Monoclinic Hf2Mo from first principles

Hf2Mo was derived from Ti2Mo (C2/m; itself a constructed crystal) by replacing Ti by Hf.

Structure relaxed by r2SCAN in our DFT code. Also run on that structure: the hybrid HSE06 (our DFT code). Relaxed separately: PBEsol (our DFT code) and the machine-learned potential SevenNet-l3i5.

Computing times, on virtual CPUs of a shared AMD EPYC server
Method | k-points | One run
r2SCAN (our DFT code) | 10×10×9 | 1.7 min on 2 CPUs
r2SCAN (VASP) | 10×10×9 | not given
PBEsol (our DFT code) | 10×10×9 | 2 min on 1 CPU
r2SCAN (our DFT code, second run) | 10×10×9 | 72 s on 2 CPUs
MS0 (VASP) | 10×10×9 | not given
HSE06 (our DFT code) | 8×8×7 | 95 s on 8 CPUs
SevenNet-l3i5 | n/a | under 1 s on 1 CPU
One run is the wall time to compute the 6-atom cell from scratch, at fixed geometry with those k-points, plus any analysis of its bands, orbitals and charges, which differs between methods.

HSE06 tends to make a metal's bands too wide and its moments too large, so a GGA is often nearer to measurement. The density of states is a broadened average over interpolated bands, and can be 20% or more from the value at the Fermi level itself.

The crystal is monoclinic (C2/m). Its primitive cell in fractional coordinates:
a, b, c = 5.618, 5.618, 5.892 Å; α, β, γ = 120.47°, 120.47°, 49.93°
Hf 0.0341 0.0341 0.281
Hf 0.9659 0.9659 0.719
Hf 0.3246 0.3246 0.9021
Hf 0.6754 0.6754 0.0979
Mo 0.3543 0.3543 0.4239
Mo 0.6457 0.6457 0.5761

Property | r2SCAN | HSE06 | PBEsol | SevenNet-l3i5
Formation energy (eV/atom) | −0.052 | n/a | −0.051 | −0.051
Volume per atom (Å³) | 19.66 | n/a | 19.04 | 19.99
Bulk modulus (GPa) | n/a | n/a | 142 | 141
Density of states at E_F (states/eV per atom) | 0.81 | 0.63 | 0.91 | n/a
Shear modulus (GPa) | n/a | n/a | 65 | 28
Debye temperature from elasticity (K) | n/a | n/a | 277 | 187
Highest phonon at Γ (cm⁻¹) | n/a | n/a | 195 | 242

It has no band gap in r2SCAN, and the states at the Fermi level are mainly Hf d and Mo d. It has none in HSE06 either.

At 0 K, PBEsol finds no imaginary vibration at the zone centre.